Relaxed crystal structures

Mg3SbN (Pm-3m), relaxed in PBE:
{"group": "Pm-3m", "cell": {"a": 4.378}, "sites": [["Sb", "1a", 0, 0, 0], ["N", "1b", 0.5, 0.5, 0.5], ["Mg", "3c", 0, 0.5, 0.5]]}

MgSc2Se4 (Fd-3m), relaxed in PBE:
{"group": "Fd-3m", "origin": 2, "cell": {"a": 11.233}, "sites": [["Mg", "8a", 0.125, 0.125, 0.125], ["Sc", "16d", 0.5, 0.5, 0.5], ["Se", "32e", 0.2578, 0.2578, 0.2578]]}

K2Mg2BiSb (P4mm), relaxed in PBE:
{"group": "P4mm", "cell": {"a": 4.884, "c": 8.428}, "sites": [["Mg", "2c", 0.5, 0, 0], ["Sb", "1a", 0, 0, 0.1983], ["Bi", "1b", 0.5, 0.5, 0.7916], ["K", "1a", 0, 0, 0.6449], ["K", "1b", 0.5, 0.5, 0.3434]]}
